Relaxed structures from a DFT study of these cases:
- a Si dangling bond (backed by three C) with added F near the interface of nitrided SiO2 on the polar faces of 4H-SiC
- a Si dangling bond (backed by three C) near the interface of nitrided SiO2 on the polar faces of 4H-SiC

They can include metastable forms and reference structures, such as a clean host or a free molecule. Learned potentials proposed many of the starting structures, and made any amorphous part.

A periodic cell (C83FH3N13O62Si122, charge -1), relaxed in r2SCAN:
284
Lattice="11.0972 0 0 -0.4268 11.089 0 -0.4669 -0.38 26.8402" pbc="T T T"
C 7.985 0.702 0.541
C 2.026 2.062 0.704
C 6.344 6.513 0.738
C 3.287 7.288 0.683
C 0.208 7.949 0.678
C 10.13 2.939 0.793
N 5.405 9.565 0.848
N 5.007 1.381 0.908
N 4.197 4.293 0.949
C 1.216 5.059 0.857
N 8.368 8.783 0.865
N 2.449 10.251 0.927
N 10.54 10.971 0.883
N 7.097 3.608 0.962
N 9.252 5.823 0.995
Si 7.101 10.003 1.25
Si 9.729 1.133 1.309
Si 3.762 2.597 1.349
Si 5.033 7.848 1.263
Si 1.994 8.551 1.326
Si 10.038 9.287 1.283
Si 1.575 0.325 1.358
Si 6.679 1.904 1.351
Si 0.765 3.334 1.425
Si 8.777 4.136 1.431
Si 5.844 4.778 1.428
Si 2.947 5.518 1.421
Si 8.049 7.075 1.396
Si 4.14 10.759 1.355
Si -0.157 6.251 1.465
C 1.576 0.381 3.237
C 9.682 1.133 3.208
C 6.71 1.856 3.236
C 3.716 2.604 3.23
C 5.006 7.761 3.164
C 1.992 8.495 3.213
C 10.113 9.235 3.181
C 7.128 10.026 3.175
C 4.144 10.734 3.233
C 0.747 3.336 3.287
C 8.833 4.087 3.295
C 5.859 4.827 3.292
C 2.885 5.565 3.285
C -0.119 6.287 3.311
C 7.982 7.053 3.269
Si 3.727 8.991 3.839
Si 8.835 10.484 3.841
Si 6.276 0.138 3.877
Si 3.291 0.887 3.872
Si 0.3 1.605 3.886
Si 8.406 2.352 3.89
Si 5.426 3.09 3.894
Si 2.457 3.831 3.909
Si 10.549 4.562 3.924
Si 7.558 5.327 3.919
Si 4.587 6.062 3.899
Si 1.593 6.788 3.908
Si 9.69 7.538 3.901
Si 6.701 8.293 3.853
Si 0.705 9.734 3.854
C 3.306 0.941 5.729
C 3.769 8.947 5.701
C 0.659 9.717 5.713
C 6.286 0.14 5.774
C 0.289 1.617 5.773
C 8.41 2.353 5.782
C 5.44 3.098 5.784
C 2.447 3.843 5.794
C 10.547 4.571 5.801
C 7.559 5.322 5.801
C 4.588 6.049 5.789
C 1.586 6.781 5.792
C 9.684 7.529 5.788
C 6.709 8.275 5.765
C 8.826 10.481 5.75
Si 1.578 0.372 6.399
Si 9.688 1.11 6.392
Si 6.705 1.857 6.414
Si 3.731 2.611 6.401
Si 0.736 3.337 6.408
Si 8.834 4.083 6.406
Si 5.856 4.819 6.419
Si 2.876 5.566 6.414
Si -0.126 6.305 6.41
Si 7.983 7.046 6.416
Si 5.007 7.771 6.403
Si 2.011 8.514 6.42
Si 10.106 9.254 6.399
Si 7.125 9.998 6.403
Si 4.141 10.726 6.409
F 2.449 10.21 7.069
C 1.521 0.425 8.342
C 9.674 1.11 8.277
C 6.711 1.874 8.31
C 3.733 2.597 8.294
C 0.732 3.353 8.295
C 8.826 4.09 8.282
C 5.85 4.821 8.314
C 2.883 5.549 8.299
C -0.144 6.303 8.292
C 7.981 7.044 8.315
C 4.992 7.779 8.313
C 10.126 9.261 8.31
C 7.141 9.99 8.304
C 1.985 8.426 8.394
C 4.223 10.751 8.38
Si 7.98 0.631 8.933
Si 2.023 2.096 8.907
Si 10.093 2.84 8.869
Si 7.134 3.595 8.936
Si 4.145 4.316 8.947
Si 1.162 5.101 8.892
Si 9.265 5.802 8.932
Si 6.27 6.55 8.944
Si 8.423 8.773 8.939
Si -0.135 -0.093 8.952
Si 5.013 1.373 8.959
Si 3.288 7.259 8.977
Si 0.286 8.005 8.972
Si 5.44 9.497 8.965
Si 2.429 10.234 8.966
C 10.088 2.837 10.726
C 7.985 0.634 10.841
C 2.049 2.079 10.774
C 7.14 3.598 10.839
C 1.166 5.111 10.763
C 9.272 5.801 10.843
C 6.278 6.544 10.849
C 8.415 8.779 10.844
C -0.118 -0.098 10.864
C 4.994 1.376 10.861
C 4.149 4.329 10.866
C 3.289 7.266 10.891
C 0.271 8.017 10.888
C 5.42 9.478 10.873
C 2.423 10.23 10.897
Si 0.734 3.339 11.167
Si 9.706 1.145 11.448
Si 8.866 4.065 11.444
Si 7.991 7.049 11.444
Si 1.59 0.396 11.511
Si 6.7 1.875 11.454
Si 3.706 2.605 11.48
Si 5.866 4.823 11.483
Si 2.848 5.541 11.501
Si -0.122 6.278 11.5
Si 4.991 7.75 11.511
Si 1.986 8.497 11.5
Si 10.115 9.281 11.493
Si 7.122 9.999 11.467
Si 4.14 10.727 11.474
C 0.732 3.333 12.895
C 6.687 1.887 13.329
C 8 7.06 13.316
C 9.724 1.176 13.354
C 3.689 2.615 13.395
C 8.901 4.054 13.372
C 5.904 4.833 13.407
C 2.826 5.503 13.447
C 4.973 7.723 13.439
C 1.969 8.485 13.395
C 10.112 9.315 13.41
C 7.115 10.012 13.361
C 4.14 10.714 13.374
C 1.591 0.421 13.517
C -0.129 6.253 13.463
Si 0.358 1.841 13.917
Si 8.407 2.363 13.942
Si 2.212 3.738 13.91
Si -0.376 4.385 13.919
Si 7.662 5.333 13.936
Si 3.687 8.985 13.947
Si 6.257 0.161 13.961
Si 3.334 0.889 14.024
Si 5.423 3.13 14.002
Si 9.678 7.585 13.971
Si 6.702 8.267 13.988
Si 8.807 10.558 13.963
Si 4.553 5.966 14.069
Si 1.567 6.733 14.095
Si 0.72 9.748 14.087
C 0.731 3.304 15.217
H 6.723 8.26 15.47
O 8.39 2.2 15.587
O 7.947 5.456 15.557
O 3.492 8.943 15.576
O 8.56 10.745 15.604
N 6.305 0.411 15.711
O 3.64 0.97 15.655
O 4.554 5.684 15.716
N 9.508 7.777 15.689
N 5.38 3.105 15.77
N 0.74 9.432 15.843
N 1.631 6.796 15.882
Si 7.926 0.76 16.208
Si 5.061 1.466 16.307
H 0.715 3.278 16.307
Si 2.136 8.438 16.308
Si 8.983 6.325 16.447
Si 5.011 4.496 16.743
O 10.351 5.447 16.73
Si -0.619 8.777 16.715
Si 0.609 6.26 17.191
O 6.12 5.168 17.735
O 0.03 7.687 17.748
O 7.921 0.874 17.79
O 3.912 3.934 17.844
O 8.217 6.779 17.769
O 2.596 8.417 17.84
O 9.758 9.69 17.845
O 4.909 1.518 17.928
Si 6.869 6.351 18.535
O 1.163 5.657 18.618
O 5.944 7.674 18.704
O 0.273 0.658 18.842
Si 3.996 2.591 18.761
O 2.512 1.991 18.978
Si 10.005 10.473 19.23
Si 7.619 0.386 19.288
O 6.024 10.341 19.335
Si 2.465 8.855 19.371
O 2.066 10.423 19.38
Si 1.717 0.743 19.578
O 8.998 -0.244 19.806
Si 5.53 8.839 19.753
O 7.43 5.815 19.948
Si 0.68 6.377 20.03
O 3.941 8.785 20.016
O 10.138 6.217 20.118
O 1.429 7.838 20.109
O 7.405 1.734 20.15
O 4.626 2.809 20.225
O -0.381 9.809 20.567
Si 8.803 5.522 20.755
O 8.922 3.893 20.867
O 1.414 0.865 21.18
O 6.227 8.447 21.152
Si 7.915 2.71 21.351
O 1.187 5.645 21.389
Si 5.125 2.612 21.745
Si 0.206 10.672 21.835
O 6.544 3.383 21.915
O 5.438 1.068 22.151
O 8.577 6.139 22.221
O 7.59 10.429 22.163
O 8.653 1.837 22.502
Si 6.605 9.206 22.512
O 3.975 3.11 22.747
O 10.521 0.041 22.779
O 1.261 9.9 22.793
Si 8.966 0.327 23.009
Si 1.288 5.78 22.994
O 5.308 9.806 23.256
O 2.344 6.921 23.43
Si 5.279 0.237 23.535
O 1.827 4.371 23.543
Si 7.729 6.608 23.493
O 7.345 8.164 23.455
O 6.393 5.707 23.647
O -0.105 6.126 23.724
O 3.716 0.225 23.859
Si 3.178 3.657 24.034
Si 2.035 10.356 24.154
O 8.614 0.005 24.571
O 4.588 7.313 24.674
O 6.139 0.871 24.771
O 4.199 4.677 24.761
Si 5.296 5.858 24.817
O 8.632 6.524 24.808
Si 2.991 7.519 24.78
O 2.577 9.056 24.918
O 1.5 0.13 25.111
O 2.643 2.527 25.056
Si 10.125 6.044 25.093
O -0.059 2.152 25.195
O 8.269 2.363 25.338
O 9.983 4.46 25.443
Si 7.597 0.864 25.52
Si 1.417 1.649 25.678
Si 9.733 2.905 25.819
O 2.527 6.695 26.102
O -0.287 7.143 26.105
O 6.137 5.855 26.187
H 0.794 4.685 26.607

A periodic cell (C83FH3N13O62Si122, charge -1), relaxed in r2SCAN:
284
Lattice="11.0972 0 0 -0.4268 11.089 0 -0.4669 -0.38 26.8402" pbc="T T T"
C 7.983 0.702 0.535
C 2.028 2.061 0.704
C 3.291 7.284 0.679
C 0.212 7.95 0.676
C 10.13 2.942 0.786
C 1.219 5.065 0.843
C 6.342 6.515 0.752
N 5.398 9.561 0.844
N 5.005 1.376 0.915
N 8.374 8.784 0.871
N 2.45 10.249 0.924
N 10.543 10.972 0.884
N 7.097 3.608 0.964
N 4.196 4.283 0.963
N 9.253 5.826 0.995
Si 7.096 10.002 1.242
Si 9.73 1.136 1.306
Si 5.027 7.851 1.278
Si 2.001 8.546 1.316
Si 10.046 9.288 1.29
Si 1.577 0.324 1.357
Si 6.68 1.902 1.351
Si 3.76 2.587 1.361
Si 0.767 3.342 1.409
Si 8.779 4.138 1.43
Si 5.844 4.775 1.435
Si 2.947 5.514 1.421
Si 8.051 7.077 1.401
Si 4.137 10.754 1.356
Si -0.154 6.253 1.462
C 1.58 0.378 3.236
C 9.682 1.136 3.199
C 6.709 1.856 3.238
C 4.997 7.769 3.191
C 2.006 8.485 3.198
C 10.127 9.237 3.194
C 7.117 10.025 3.154
C 4.142 10.73 3.24
C 3.714 2.59 3.253
C 0.751 3.348 3.262
C 8.834 4.09 3.292
C 5.859 4.827 3.299
C 2.887 5.562 3.285
C -0.115 6.289 3.308
C 7.982 7.056 3.272
Si 8.82 10.482 3.825
Si 6.275 0.137 3.873
Si 3.288 0.867 3.891
Si 0.306 1.623 3.866
Si 8.408 2.354 3.89
Si 5.427 3.087 3.9
Si 2.455 3.828 3.908
Si 10.552 4.563 3.919
Si 7.56 5.329 3.922
Si 4.586 6.061 3.904
Si 1.597 6.785 3.902
Si 9.693 7.539 3.905
Si 6.701 8.297 3.855
Si 3.713 9.002 3.858
Si 0.738 9.723 3.852
C 0.318 1.677 5.719
C 0.785 9.68 5.709
C 8.767 10.459 5.689
C 6.267 0.137 5.777
C 3.302 0.874 5.781
C 8.402 2.361 5.778
C 5.431 3.094 5.788
C 2.456 3.837 5.793
C 10.549 4.578 5.799
C 7.557 5.325 5.802
C 4.583 6.06 5.792
C 1.596 6.776 5.794
C 9.688 7.525 5.786
C 6.692 8.273 5.766
C 3.726 8.996 5.769
Si 1.585 0.367 6.398
Si 9.687 1.111 6.393
Si 6.706 1.859 6.414
Si 3.727 2.596 6.41
Si 0.74 3.346 6.398
Si 8.834 4.085 6.406
Si 5.854 4.822 6.42
Si 2.881 5.557 6.414
Si -0.127 6.305 6.41
Si 7.982 7.05 6.417
Si 5.001 7.778 6.415
Si 2.022 8.499 6.408
Si 10.121 9.256 6.409
Si 7.119 9.994 6.392
Si 4.14 10.728 6.41
F 10.54 10.957 7.051
C 1.669 0.382 8.341
C 9.626 1.164 8.336
C 6.691 1.866 8.31
C 3.739 2.612 8.295
C 0.737 3.329 8.294
C 8.824 4.103 8.285
C 5.848 4.822 8.313
C 2.881 5.56 8.299
C -0.125 6.292 8.293
C 7.971 7.039 8.316
C 4.996 7.775 8.313
C 2.009 8.509 8.325
C 7.136 9.994 8.304
C 4.157 10.72 8.314
C 10.104 9.172 8.377
Si -0.114 -0.109 8.944
Si 4.993 1.367 8.939
Si 2.052 2.083 8.908
Si 10.081 2.854 8.888
Si 7.131 3.593 8.936
Si 4.149 4.328 8.948
Si 1.166 5.082 8.892
Si 9.267 5.81 8.933
Si 6.272 6.543 8.944
Si 5.434 9.495 8.945
Si 7.971 0.641 8.951
Si 3.288 7.28 8.956
Si 0.295 7.999 8.972
Si 8.409 8.755 8.96
Si 2.453 10.234 8.971
C 10.091 2.848 10.742
C 4.991 1.366 10.845
C 2.048 2.079 10.774
C 7.14 3.597 10.84
C 1.169 5.106 10.762
C 9.273 5.806 10.845
C 6.278 6.544 10.848
C -0.107 -0.096 10.868
C 7.981 0.632 10.855
C 4.151 4.328 10.865
C 3.284 7.269 10.873
C 0.291 8.011 10.887
C 8.408 8.779 10.86
C 5.417 9.484 10.857
C 2.432 10.223 10.89
Si 0.735 3.338 11.174
Si 9.711 1.146 11.447
Si 1.592 0.395 11.511
Si 6.699 1.872 11.453
Si 3.706 2.602 11.475
Si 8.868 4.069 11.45
Si 5.868 4.822 11.485
Si 2.848 5.541 11.495
Si -0.117 6.276 11.5
Si 7.991 7.049 11.451
Si 4.989 7.752 11.498
Si 1.991 8.493 11.505
Si 10.122 9.281 11.486
Si 7.119 9.999 11.472
Si 4.144 10.725 11.475
C 0.737 3.332 12.9
C 6.685 1.887 13.329
C 8 7.057 13.322
C 9.726 1.174 13.355
C 3.692 2.613 13.391
C 8.901 4.054 13.378
C 5.906 4.833 13.407
C 2.828 5.504 13.443
C 4.972 7.724 13.429
C 1.973 8.485 13.396
C 10.115 9.312 13.407
C 7.112 10.01 13.365
C 4.141 10.714 13.373
C 1.596 0.418 13.517
C -0.127 6.252 13.463
Si 0.361 1.839 13.918
Si 8.408 2.361 13.941
Si 2.216 3.738 13.911
Si -0.373 4.384 13.922
Si 7.662 5.332 13.942
Si 3.689 8.984 13.947
Si 6.258 0.161 13.962
Si 3.337 0.889 14.024
Si 5.425 3.13 14.002
Si 9.679 7.584 13.972
Si 6.701 8.264 13.988
Si 8.809 10.556 13.961
Si 4.554 5.966 14.064
Si 1.569 6.732 14.095
Si 0.721 9.746 14.086
C 0.738 3.303 15.221
H 6.71 8.252 15.471
O 8.389 2.198 15.586
O 7.945 5.455 15.563
O 3.497 8.941 15.576
O 8.559 10.741 15.603
N 6.305 0.411 15.712
O 3.642 0.971 15.654
O 4.555 5.687 15.712
N 9.509 7.777 15.69
N 5.38 3.107 15.769
N 0.743 9.43 15.842
N 1.634 6.795 15.881
Si 7.928 0.758 16.207
Si 5.063 1.468 16.308
H 0.723 3.277 16.311
Si 2.14 8.436 16.307
Si 8.983 6.325 16.449
Si 5.011 4.499 16.742
O 10.352 5.447 16.73
Si -0.616 8.777 16.715
Si 0.611 6.258 17.19
O 6.119 5.17 17.735
O 0.032 7.686 17.747
O 7.924 0.871 17.789
O 3.91 3.936 17.842
O 8.219 6.78 17.772
O 2.599 8.413 17.839
O 9.762 9.691 17.844
O 4.91 1.521 17.928
Si 6.869 6.351 18.536
O 1.164 5.655 18.617
O 5.944 7.674 18.703
O 0.271 0.661 18.845
Si 3.995 2.594 18.76
O 2.513 1.991 18.977
Si 10.006 10.473 19.23
Si 7.619 0.384 19.287
O 6.023 10.342 19.334
Si 2.464 8.854 19.37
O 2.064 10.421 19.373
Si 1.718 0.743 19.578
O 8.997 -0.248 19.806
Si 5.529 8.839 19.752
O 7.429 5.815 19.949
Si 0.681 6.375 20.029
O 3.941 8.787 20.015
O 7.406 1.734 20.148
O 10.139 6.216 20.119
O 1.43 7.837 20.108
O 4.625 2.815 20.223
O -0.38 9.809 20.567
Si 8.803 5.522 20.756
O 8.923 3.892 20.867
O 6.226 8.446 21.15
O 1.418 0.863 21.18
Si 7.916 2.709 21.349
O 1.188 5.642 21.388
Si 5.125 2.615 21.743
Si 0.208 10.671 21.836
O 6.545 3.384 21.912
O 5.436 1.07 22.148
O 8.577 6.138 22.223
O 7.593 10.423 22.163
O 8.652 1.834 22.499
Si 6.604 9.204 22.51
O 3.977 3.115 22.747
O 10.522 0.043 22.778
O 1.261 9.898 22.794
Si 8.966 0.326 23.008
Si 1.289 5.781 22.992
O 5.307 9.809 23.252
O 2.341 6.927 23.426
Si 5.278 0.239 23.531
O 1.832 4.375 23.547
Si 7.731 6.606 23.496
O 7.335 8.159 23.455
O 6.403 5.695 23.659
O -0.104 6.126 23.721
O 3.715 0.226 23.855
Si 3.182 3.659 24.036
Si 2.036 10.355 24.154
O 8.613 0.005 24.57
O 4.593 7.312 24.649
O 6.138 0.874 24.766
O 4.205 4.673 24.768
Si 5.298 5.858 24.82
O 8.637 6.534 24.81
Si 2.998 7.52 24.773
O 2.582 9.056 24.918
O 1.502 0.129 25.112
O 2.646 2.526 25.055
Si 10.128 6.047 25.091
O -0.055 2.155 25.194
O 8.27 2.364 25.332
O 9.981 4.463 25.438
Si 7.596 0.866 25.516
Si 1.42 1.649 25.677
Si 9.733 2.908 25.814
O 2.548 6.689 26.096
O -0.279 7.144 26.102
O 6.126 5.873 26.197
H 0.803 4.705 26.594

A periodic cell (C83FH3N13O62Si122, charge +1), relaxed in HSE06:
284
Lattice="11.0972 0 0 -0.4268 11.089 0 -0.4669 -0.38 26.8402" pbc="T T T"
C 7.986 0.703 0.546
C 2.029 2.068 0.702
C 6.339 6.506 0.72
C 3.283 7.288 0.671
C 0.192 7.944 0.663
C 10.128 2.939 0.802
N 5.404 9.569 0.85
N 5.009 1.389 0.906
C 1.211 5.056 0.854
N 8.358 8.784 0.875
N 2.444 10.248 0.935
N 10.536 10.972 0.89
N 7.096 3.605 0.979
N 4.198 4.28 0.964
N 9.235 5.817 1
Si 5.036 7.845 1.23
Si 7.098 10.01 1.244
Si 1.572 0.335 1.326
Si 9.725 1.136 1.306
Si 6.682 1.903 1.347
Si 1.985 8.551 1.306
Si 10.027 9.288 1.264
Si 4.143 10.772 1.323
Si 3.76 2.59 1.35
Si 0.763 3.33 1.422
Si 8.772 4.131 1.431
Si 5.843 4.775 1.428
Si 2.95 5.506 1.395
Si -0.177 6.241 1.436
Si 8.038 7.073 1.389
C 5.015 7.754 3.137
C 1.575 0.4 3.212
C 9.681 1.132 3.216
C 6.709 1.857 3.242
C 1.99 8.497 3.235
C 10.098 9.235 3.171
C 7.121 10.028 3.18
C 4.149 10.758 3.198
C 3.713 2.59 3.253
C 0.744 3.335 3.294
C 8.827 4.084 3.301
C 5.854 4.825 3.297
C 2.891 5.547 3.261
C -0.141 6.276 3.285
C 7.976 7.052 3.27
Si 3.782 9.023 3.739
Si 1.573 6.723 3.819
Si 6.7 8.294 3.844
Si 0.668 9.784 3.777
Si 8.825 10.487 3.837
Si 6.275 0.145 3.868
Si 3.285 0.869 3.868
Si 0.295 1.609 3.881
Si 8.404 2.351 3.89
Si 5.425 3.088 3.895
Si 2.454 3.822 3.907
Si 10.539 4.555 3.917
Si 7.553 5.325 3.917
Si 4.584 6.061 3.881
Si 9.682 7.535 3.884
C 3.777 9.019 5.598
C 1.572 6.752 5.707
C 0.683 9.765 5.659
C 6.266 0.136 5.779
C 3.285 0.869 5.772
C 0.303 1.601 5.782
C 8.41 2.346 5.785
C 5.428 3.092 5.787
C 2.447 3.84 5.799
C 10.547 4.571 5.802
C 7.552 5.322 5.801
C 4.575 6.064 5.777
C 9.682 7.534 5.778
C 6.686 8.277 5.764
Si 2.01 8.516 5.762
C 8.83 10.473 5.752
Si 1.588 0.361 6.389
Si 9.688 1.104 6.395
Si 6.703 1.858 6.415
Si 3.725 2.599 6.409
Si 0.735 3.336 6.409
Si 8.828 4.081 6.404
Si 5.847 4.822 6.417
Si 2.88 5.572 6.407
Si -0.137 6.31 6.397
Si 7.97 7.047 6.412
Si 4.98 7.782 6.391
Si 10.112 9.248 6.393
Si 7.118 9.995 6.403
Si 4.129 10.722 6.389
F 2.282 8.697 7.405
C 1.588 0.336 8.292
C 9.688 1.097 8.277
C 6.699 1.858 8.306
C 3.725 2.598 8.292
C 0.732 3.336 8.293
C 8.822 4.086 8.278
C 5.838 4.824 8.31
C 2.867 5.581 8.303
C -0.131 6.316 8.287
C 7.973 7.047 8.309
C 4.955 7.784 8.313
C 10.127 9.256 8.304
C 7.113 9.992 8.303
C 4.11 10.705 8.321
C 1.993 8.507 8.84
Si 7.981 0.627 8.939
Si 4.993 1.36 8.944
Si 2.026 2.076 8.895
Si 10.088 2.835 8.87
Si 7.123 3.592 8.938
Si 1.159 5.095 8.907
Si 9.258 5.799 8.934
Si 6.263 6.55 8.946
Si 8.401 8.775 8.942
Si -0.12 -0.108 8.953
Si 4.137 4.321 8.954
Si 5.407 9.493 8.967
Si 3.336 7.215 9.121
Si 0.205 7.996 9.06
Si 2.438 10.32 9.144
C 10.083 2.837 10.718
C 7.985 0.635 10.835
C 4.991 1.364 10.843
C 2.039 2.067 10.759
C 7.134 3.6 10.831
C 1.165 5.115 10.77
C 9.273 5.803 10.837
C 6.273 6.55 10.846
C 8.414 8.785 10.838
C -0.106 -0.097 10.861
C 4.141 4.326 10.866
C 0.262 8.014 10.94
C 5.404 9.483 10.872
C 3.299 7.247 10.982
C 2.426 10.269 11
Si 0.727 3.337 11.161
Si 9.704 1.147 11.449
Si 8.862 4.065 11.445
Si 7.991 7.051 11.446
Si 6.699 1.877 11.45
Si 3.702 2.598 11.477
Si 5.863 4.823 11.489
Si -0.128 6.264 11.534
Si 10.104 9.293 11.521
Si 7.117 10.005 11.471
Si 4.157 10.741 11.527
Si 1.574 0.42 11.574
Si 2.842 5.517 11.551
Si 5.006 7.752 11.556
Si 1.986 8.499 11.57
C 0.731 3.329 12.885
C 9.723 1.177 13.344
C 6.682 1.889 13.317
C 8.001 7.064 13.308
C 3.684 2.612 13.384
C 8.901 4.054 13.358
C 5.904 4.836 13.4
C 1.967 8.486 13.431
C 10.108 9.322 13.418
C 7.111 10.016 13.355
C 4.147 10.717 13.401
C 1.581 0.429 13.541
C 2.821 5.491 13.471
C -0.13 6.247 13.472
C 4.981 7.728 13.464
Si 0.347 1.847 13.921
Si 8.403 2.365 13.934
Si 2.204 3.729 13.913
Si -0.378 4.381 13.918
Si 7.665 5.336 13.931
Si 6.264 0.171 13.975
Si 3.334 0.896 14.04
Si 5.42 3.132 14.004
Si 9.676 7.586 13.98
Si 6.714 8.272 14.001
Si 3.691 8.987 13.979
Si 8.8 10.566 13.968
Si 4.556 5.961 14.085
Si 1.564 6.728 14.125
Si 0.712 9.75 14.114
C 0.72 3.299 15.202
O 7.964 5.457 15.54
H 6.752 8.275 15.479
O 8.392 2.207 15.57
O 3.484 8.948 15.595
O 8.551 10.758 15.596
N 6.309 0.429 15.709
O 3.643 0.984 15.656
O 4.558 5.681 15.717
N 9.505 7.777 15.686
N 5.377 3.113 15.761
N 0.73 9.429 15.848
N 1.631 6.798 15.891
Si 7.928 0.777 16.212
Si 5.063 1.48 16.312
H 0.7 3.27 16.289
Si 2.125 8.441 16.323
Si 8.992 6.318 16.445
O 10.363 5.444 16.706
Si -0.627 8.774 16.724
Si 5.017 4.498 16.754
Si 0.607 6.257 17.201
O 6.131 5.172 17.725
O 0.021 7.68 17.743
O 7.922 0.892 17.787
O 3.921 3.934 17.845
O 8.225 6.767 17.76
O 2.574 8.432 17.847
O 9.76 9.693 17.843
O 4.915 1.531 17.924
Si 6.88 6.348 18.538
O 1.161 5.657 18.619
O 5.966 7.674 18.701
O 0.296 0.648 18.822
Si 3.999 2.595 18.768
O 2.522 1.987 18.973
Si 10.016 10.482 19.226
Si 7.626 0.389 19.284
O 6.041 10.338 19.317
Si 2.471 8.858 19.384
O 2.082 10.425 19.412
Si 1.726 0.743 19.58
Si 5.543 8.84 19.743
O 9.01 -0.228 19.792
O 7.446 5.808 19.941
Si 0.686 6.377 20.034
O 3.956 8.775 19.997
O 10.148 6.209 20.127
O 1.433 7.836 20.108
O 7.407 1.729 20.153
O 4.627 2.81 20.229
O -0.377 9.824 20.566
Si 8.812 5.512 20.753
O 8.929 3.886 20.863
O 6.23 8.46 21.146
O 1.404 0.884 21.174
Si 7.921 2.707 21.346
O 1.198 5.65 21.392
Si 5.134 2.617 21.745
Si 0.207 10.69 21.83
O 6.552 3.382 21.91
O 5.435 1.077 22.166
O 8.578 6.125 22.22
O 7.607 10.428 22.164
O 8.653 1.839 22.505
Si 6.616 9.211 22.503
O 10.529 0.051 22.783
O 3.991 3.124 22.751
O 1.265 9.926 22.793
Si 8.975 0.333 23.003
Si 1.299 5.777 22.99
O 5.327 9.813 23.259
O 2.355 6.913 23.44
O 7.351 8.164 23.443
Si 5.286 0.237 23.538
O 1.833 4.369 23.539
Si 7.73 6.611 23.479
O 6.387 5.722 23.652
O -0.087 6.123 23.736
O 3.73 0.216 23.884
Si 3.187 3.666 24.025
Si 2.036 10.362 24.151
O 8.625 0.019 24.571
O 4.582 7.317 24.728
O 6.141 0.867 24.784
O 4.193 4.688 24.772
Si 5.295 5.862 24.817
O 8.633 6.525 24.798
Si 2.985 7.525 24.782
O 2.554 9.054 24.922
O 1.513 0.139 25.126
O 2.65 2.543 25.061
Si 10.122 6.047 25.08
O -0.053 2.167 25.211
O 8.27 2.369 25.359
Si 7.602 0.868 25.506
O 9.982 4.472 25.471
Si 1.427 1.663 25.663
Si 9.734 2.913 25.819
O 2.503 6.717 26.117
O -0.303 7.139 26.117
O 6.132 5.836 26.195
H 0.779 4.667 26.605
